Relaxed surfaces of AgHo2O4 (Cmce)

Miller indices refer to the conventional cell with roughly a = 11.7 Å, b = 5.7 Å, c = 5.7 Å. A slab's termination, or an adsorbate's site, needn't be the most stable one. Unless it was free, the lattice is the bulk crystal's, which may come from another functional.

A (311) slab (8 Ag, 16 Ho and 32 O atoms), relaxed in r2SCAN:
56
Lattice="8.0407 0 0 2.0029 8.3667 0 0 0 26.4889" pbc="T T F"
O 7.851 7.554 8.099
O 7.974 2.261 8.533
O 4.109 2.293 8.573
O 2.113 6.275 8.761
Ag 4.149 5.807 8.946
Ag 8.189 5.828 9.033
Ho 7.812 0.108 9.121
Ho 4.227 0.204 9.161
Ho 2.008 2.826 9.255
Ho 6.072 3.059 9.28
O 6.193 5.37 9.418
O 1.989 0.684 9.675
O 6.037 0.999 10.126
O 8.719 4.341 10.32
O 3.382 4.235 10.537
O 5.995 7.829 11.226
O 1.998 7.78 11.253
O 5.943 3.434 11.511
Ho 2.025 5.607 11.738
Ag 8.043 2.901 11.819
Ho 5.996 5.661 11.807
Ho 1.987 0.122 11.916
Ag 4.015 2.872 11.851
Ho 6.027 0.078 12.106
O 2.085 2.384 12.203
O 8.004 6.267 12.496
O 4.032 6.345 12.606
O 4.63 1.49 13.207
O 7.426 1.408 13.282
O 1.987 4.919 13.883
O 6.055 4.998 13.993
O 1.93 0.514 14.286
Ho 6.03 2.82 14.383
Ag 8.042 0.025 14.638
Ho 2.028 2.776 14.573
Ho 8.063 5.603 14.682
Ag 6.016 8.363 14.67
Ho 3.994 5.658 14.751
O 8.117 7.83 14.978
O 4.021 3.485 15.236
O 8.064 3.436 15.263
O 2.636 7.03 15.952
O 5.34 6.924 16.169
O 6.019 1.899 16.363
O 2.027 2.214 16.814
O 7.866 5.894 17.071
Ho 2.008 0.072 17.234
Ho 7.988 8.205 17.209
Ho 7.829 2.694 17.327
Ho 4.245 2.789 17.368
Ag 5.87 5.436 17.456
Ag 1.869 5.457 17.543
O 3.905 4.989 17.727
O 7.947 0.604 17.916
O 4.082 0.637 17.956
O 6.208 3.71 18.39

A (310) slab (8 Ag, 16 Ho and 32 O atoms), relaxed in r2SCAN:
56
Lattice="5.6822 0 0 0 10.3178 0 0 0 27.6245" pbc="T T F"
O 1.467 8.978 7.895
Ag 5.639 0.029 8.177
O 1.739 5.401 8.177
O 4.727 5.32 8.404
Ho 0.4 7.108 8.352
Ho 0.463 3.794 8.688
O 4.014 0.834 9.218
O 1.175 1.665 9.244
Ho 2.727 9.312 9.716
Ag 2.933 2.443 9.805
Ho 3.139 5.782 9.784
O 4.386 7.74 9.75
O 1.557 7.365 10.155
O 4.73 3.273 10.363
O 1.865 3.991 10.614
Ho 5.455 1.253 11.202
O 1.253 9.879 11.316
Ag 5.645 4.725 11.564
Ho 5.609 8.124 11.57
O 4.116 9.832 11.621
O 3.731 5.605 12.118
O 0.86 6.257 12.665
O 1.175 1.973 12.866
O 4.036 2.03 12.943
Ho 2.607 0.241 13.007
Ho 2.637 3.731 13
Ag 2.675 7.092 13.049
O 4.545 7.78 13.636
O 1.704 8.686 13.984
Ho 5.478 2.417 14.619
Ho 5.448 5.907 14.613
Ag 5.516 9.375 14.571
O 1.195 4.118 14.677
O 4.016 4.175 14.753
O 3.701 10.209 14.954
O 0.891 0.544 15.502
O 1.275 6.634 15.998
Ho 2.767 8.342 16.05
Ag 2.804 1.423 16.056
O 4.094 6.587 16.303
Ho 2.614 4.895 16.417
O 4.705 2.157 17.005
O 1.889 2.875 17.256
O 4.398 9.101 17.464
Ho 0.297 0.366 17.835
Ag 0.092 3.705 17.814
Ho 5.568 7.153 17.904
O 1.544 8.726 17.869
O 4.017 4.483 18.376
O 1.173 5.313 18.401
Ho 3.303 2.355 18.932
O 1.885 0.828 19.216
Ho 3.241 9.358 19.267
O 4.579 0.747 19.442
Ag 2.798 6.119 19.443
O 4.308 7.488 19.724

A (100) slab (4 Ag, 8 Ho and 16 O atoms), relaxed in r2SCAN:
28
Lattice="5.6822 0 0 0 5.6891 0 0 0 26.939" pbc="T T F"
Ag 0 0 7.859
O 1.375 1.377 8.155
O 4.307 4.313 8.155
Ho 2.841 0 9.48
Ho 0 2.845 9.48
O 4.213 1.471 10.421
O 1.469 4.218 10.421
O 1.397 1.398 10.721
O 4.285 4.291 10.721
Ho 0 0 11.613
Ho 2.841 2.845 11.621
O 4.708 0.976 13.407
O 0.974 4.713 13.407
Ag 2.841 0 13.468
O 1.867 1.868 13.531
Ag 0 2.845 13.468
O 3.815 3.821 13.531
Ho 0 0 15.317
Ho 2.841 2.845 15.325
O 4.238 1.447 16.216
O 1.444 4.242 16.216
O 1.372 1.373 16.516
O 4.31 4.316 16.516
Ho 2.841 0 17.458
Ho 0 2.845 17.458
O 4.216 1.468 18.783
O 1.466 4.221 18.783
Ag 2.841 2.845 19.079

A (311) slab (12 Ag, 24 Ho and 48 O atoms), relaxed in r2SCAN with the first 30 atoms held:
84
Lattice="8.0407 0 0 2.0029 8.3667 0 0 0 32.0625" pbc="T T F"
O 4.653 1.448 13.245
O 7.403 1.45 13.244
O 1.955 4.944 13.906
O 6.076 4.871 13.976
O 2.008 0.458 14.197
Ag 0 0 14.638
Ag 4.02 0 14.638
Ho 2.008 2.734 14.581
Ho 6.028 2.734 14.581
Ho 4.015 5.632 14.694
Ho 8.036 5.632 14.694
O 8.036 7.909 15.078
O 3.967 3.495 15.299
O 8.089 3.422 15.37
O 2.641 6.917 16.032
O 5.39 6.919 16.03
O 5.98 2.047 16.693
O 2.061 1.973 16.763
O 8.036 5.927 16.984
Ag 2.008 5.469 17.425
Ag 6.028 5.469 17.425
Ho 4.015 8.203 17.368
Ho 8.036 8.203 17.368
Ho 4.02 2.734 17.481
Ho 8.041 2.734 17.481
O 4.02 5.011 17.865
O 7.992 0.598 18.086
O 4.074 0.525 18.156
O 1.375 4.021 18.817
O 6.666 4.019 18.819
O 7.849 7.527 8.07
O 4.093 2.273 8.55
O 7.979 2.252 8.52
O 2.102 6.253 8.743
Ag 4.134 5.783 8.949
Ag 8.18 5.811 9.02
Ho 7.816 0.09 9.098
Ho 4.22 0.18 9.134
Ho 6.059 3.041 9.235
Ho 2.006 2.811 9.26
O 6.186 5.361 9.397
O 1.986 0.664 9.653
O 6.036 0.977 10.081
O 8.706 4.336 10.339
O 3.36 4.214 10.539
O 1.999 7.761 11.239
O 6.001 7.813 11.203
O 5.945 3.414 11.432
Ho 2.014 5.591 11.749
Ag 8.014 2.909 11.818
Ho 6.019 5.627 11.785
Ho 1.993 0.1 11.894
Ag 4.019 2.853 11.868
Ho 6.032 0.093 12.071
O 2.049 2.385 12.202
O 7.991 6.298 12.517
O 4.051 6.298 12.571
O 3.98 7.537 19.491
O 8.081 7.538 19.545
O 3.979 3.084 19.861
Ho 8.037 5.376 19.992
Ag 2.01 2.616 20.195
Ag 6.055 2.56 20.245
Ho 4.035 5.369 20.169
Ho 2.012 8.209 20.278
Ho 6.017 8.245 20.314
O 8.124 2.055 20.63
O 6.032 6.074 20.824
O 2.03 6.022 20.859
O 2.668 1.255 21.524
O 5.363 1.133 21.723
O 8.033 4.492 21.982
O 4.042 4.805 22.41
O 7.883 0.108 22.665
Ho 8.01 2.428 22.827
Ho 4.022 2.658 22.802
Ho 1.808 5.289 22.928
Ho 6.253 5.379 22.964
Ag 7.892 8.025 23.043
Ag 3.897 8.053 23.113
O 5.929 7.583 23.319
O 1.935 3.196 23.513
O 6.09 3.217 23.543
O 8.223 6.309 23.992

A (311) slab with N added as an adsorbate (6 Ag, 12 Ho, 1 N and 24 O atoms, net moment 1 μB), relaxed in RPBE with the first 27 atoms held:
43
Lattice="8.1912 0 0 2.0388 8.5351 0 0 0 23.8672" pbc="T T F"
O 4.298 7.772 6.852
O 8.233 2.306 7.194
O 4.082 2.353 7.242
O 1.95 6.458 7.435
Ag 8.074 5.901 7.581
Ag 3.967 5.967 7.736
Ho 6.181 2.891 7.836
Ho 0.252 0.134 7.91
Ho 3.884 0.282 7.914
Ho 2.021 3.135 7.958
O 6.002 5.359 8.039
O 6.177 0.663 8.456
O 2.054 1.171 8.878
O 3.421 4.547 9.181
O 8.938 4.339 9.411
O 6.268 3.342 9.98
O 6.035 7.99 9.973
O 2.158 7.968 10.097
Ho 6.088 5.704 10.395
Ho 6.129 0.111 10.707
Ag 4.09 2.948 10.684
Ag 8.185 2.948 10.684
Ho 2.05 5.785 10.66
Ho 2.091 0.191 10.972
O 8.061 6.463 11.27
O 1.911 2.554 11.387
O 4.183 6.441 11.394
O 7.46 1.53 11.959
O 4.772 1.187 12.317
O 6.09 4.703 12.449
O 1.99 5.228 12.901
O 1.803 0.456 13.384
Ho 6.117 2.747 13.364
Ho 1.973 3.118 13.53
Ho 4.299 5.594 13.459
Ho 7.882 5.7 13.493
Ag 10.037 8.5 13.926
O 4.089 3.549 14.097
O 8.103 3.578 14.165
Ag 6.464 8.469 14.163
N 2.602 0.723 14.39
O 8.334 7.623 14.493
O 5.9 6.495 14.572

A (311) slab with N added as an adsorbate (6 Ag, 12 Ho, 1 N and 24 O atoms, net moment 1 μB), relaxed in RPBE with the first 27 atoms held:
43
Lattice="8.1912 0 0 2.0388 8.5351 0 0 0 23.8672" pbc="T T F"
O 4.298 7.772 6.852
O 8.233 2.306 7.194
O 4.082 2.353 7.242
O 1.95 6.458 7.435
Ag 8.074 5.901 7.581
Ag 3.967 5.967 7.736
Ho 6.181 2.891 7.836
Ho 0.252 0.134 7.91
Ho 3.884 0.282 7.914
Ho 2.021 3.135 7.958
O 6.002 5.359 8.039
O 6.177 0.663 8.456
O 2.054 1.171 8.878
O 3.421 4.547 9.181
O 8.938 4.339 9.411
O 6.268 3.342 9.98
O 6.035 7.99 9.973
O 2.158 7.968 10.097
Ho 6.088 5.704 10.395
Ho 6.129 0.111 10.707
Ag 4.09 2.948 10.684
Ag 8.185 2.948 10.684
Ho 2.05 5.785 10.66
Ho 2.091 0.191 10.972
O 8.061 6.463 11.27
O 1.911 2.554 11.387
O 4.183 6.441 11.394
O 7.413 1.545 11.948
O 4.738 1.106 12.415
O 6.09 4.683 12.446
O 2.018 5.218 12.894
O 1.784 0.689 13.42
Ho 6.079 2.733 13.397
Ho 2.012 3.125 13.516
Ho 4.344 5.627 13.5
Ho 7.938 5.631 13.488
Ag 7.905 0.128 13.809
N 4.366 8.184 14.017
Ag 6.4 8.17 13.996
O 4.085 3.555 14.147
O 8.127 3.515 14.152
O 8.352 7.623 14.434
O 6.074 6.264 14.713

A (311) slab with N added as an adsorbate (6 Ag, 12 Ho, 1 N and 24 O atoms, net moment 1 μB), relaxed in RPBE with the first 27 atoms held:
43
Lattice="8.1912 0 0 2.0388 8.5351 0 0 0 23.8672" pbc="T T F"
O 4.298 7.772 6.852
O 8.233 2.306 7.194
O 4.082 2.353 7.242
O 1.95 6.458 7.435
Ag 8.074 5.901 7.581
Ag 3.967 5.967 7.736
Ho 6.181 2.891 7.836
Ho 0.252 0.134 7.91
Ho 3.884 0.282 7.914
Ho 2.021 3.135 7.958
O 6.002 5.359 8.039
O 6.177 0.663 8.456
O 2.054 1.171 8.878
O 3.421 4.547 9.181
O 8.938 4.339 9.411
O 6.268 3.342 9.98
O 6.035 7.99 9.973
O 2.158 7.968 10.097
Ho 6.088 5.704 10.395
Ho 6.129 0.111 10.707
Ag 4.09 2.948 10.684
Ag 8.185 2.948 10.684
Ho 2.05 5.785 10.66
Ho 2.091 0.191 10.972
O 8.061 6.463 11.27
O 1.911 2.554 11.387
O 4.183 6.441 11.394
O 7.456 1.576 11.987
O 4.62 1.314 12.079
O 6.209 4.629 12.556
O 1.925 5.154 12.932
Ho 5.934 2.552 13.301
O 2.053 0.585 13.379
Ho 7.946 5.947 13.449
Ho 2.118 2.901 13.497
Ho 4.354 5.575 13.458
Ag 6.133 8.467 13.787
O 8.278 8.054 13.871
Ag 2.125 8.533 13.895
O 4.068 3.484 14.095
O 5.96 6.489 14.55
O 8.482 3.717 14.857
N 7.566 2.877 15.163

A (311) slab with N added as an adsorbate (6 Ag, 12 Ho, 1 N and 24 O atoms, net moment 1 μB), relaxed in RPBE with the first 27 atoms held:
43
Lattice="8.1912 0 0 2.0388 8.5351 0 0 0 23.8672" pbc="T T F"
O 4.298 7.772 6.852
O 8.233 2.306 7.194
O 4.082 2.353 7.242
O 1.95 6.458 7.435
Ag 8.074 5.901 7.581
Ag 3.967 5.967 7.736
Ho 6.181 2.891 7.836
Ho 0.252 0.134 7.91
Ho 3.884 0.282 7.914
Ho 2.021 3.135 7.958
O 6.002 5.359 8.039
O 6.177 0.663 8.456
O 2.054 1.171 8.878
O 3.421 4.547 9.181
O 8.938 4.339 9.411
O 6.268 3.342 9.98
O 6.035 7.99 9.973
O 2.158 7.968 10.097
Ho 6.088 5.704 10.395
Ho 6.129 0.111 10.707
Ag 4.09 2.948 10.684
Ag 8.185 2.948 10.684
Ho 2.05 5.785 10.66
Ho 2.091 0.191 10.972
O 8.061 6.463 11.27
O 1.911 2.554 11.387
O 4.183 6.441 11.394
O 7.465 1.521 11.971
O 4.733 1.349 12.13
O 6.146 4.674 12.485
O 1.992 5.267 12.93
O 2.062 0.517 13.335
Ho 6.16 2.703 13.383
Ho 4.359 5.58 13.52
Ho 1.984 2.769 13.578
Ho 7.85 5.781 13.557
Ag 2.065 8.323 13.642
Ag 6.187 8.469 13.63
O 8.196 8.035 13.893
O 4.058 3.473 14.084
O 8.173 3.541 14.144
N 2.073 6.09 14.089
O 5.972 6.586 14.546

A (311) slab with N added as an adsorbate (6 Ag, 12 Ho, 1 N and 24 O atoms, net moment 1 μB), relaxed in RPBE with the first 27 atoms held:
43
Lattice="8.1912 0 0 2.0388 8.5351 0 0 0 23.8672" pbc="T T F"
O 4.298 7.772 6.852
O 8.233 2.306 7.194
O 4.082 2.353 7.242
O 1.95 6.458 7.435
Ag 8.074 5.901 7.581
Ag 3.967 5.967 7.736
Ho 6.181 2.891 7.836
Ho 0.252 0.134 7.91
Ho 3.884 0.282 7.914
Ho 2.021 3.135 7.958
O 6.002 5.359 8.039
O 6.177 0.663 8.456
O 2.054 1.171 8.878
O 3.421 4.547 9.181
O 8.938 4.339 9.411
O 6.268 3.342 9.98
O 6.035 7.99 9.973
O 2.158 7.968 10.097
Ho 6.088 5.704 10.395
Ho 6.129 0.111 10.707
Ag 4.09 2.948 10.684
Ag 8.185 2.948 10.684
Ho 2.05 5.785 10.66
Ho 2.091 0.191 10.972
O 8.061 6.463 11.27
O 1.911 2.554 11.387
O 4.183 6.441 11.394
O 7.455 1.55 11.952
O 4.632 1.353 12.102
O 6.207 4.662 12.546
O 1.929 5.114 12.943
Ho 6.005 2.592 13.279
O 2.078 0.525 13.362
Ho 2.239 2.829 13.525
Ho 4.368 5.583 13.475
Ho 7.917 6.017 13.494
Ag 6.157 8.504 13.809
O 8.303 8.117 13.937
Ag 2.161 8.485 13.88
O 4.176 3.49 14.153
O 8.122 3.072 14.525
O 5.955 6.513 14.568
N 8.844 4.099 14.797
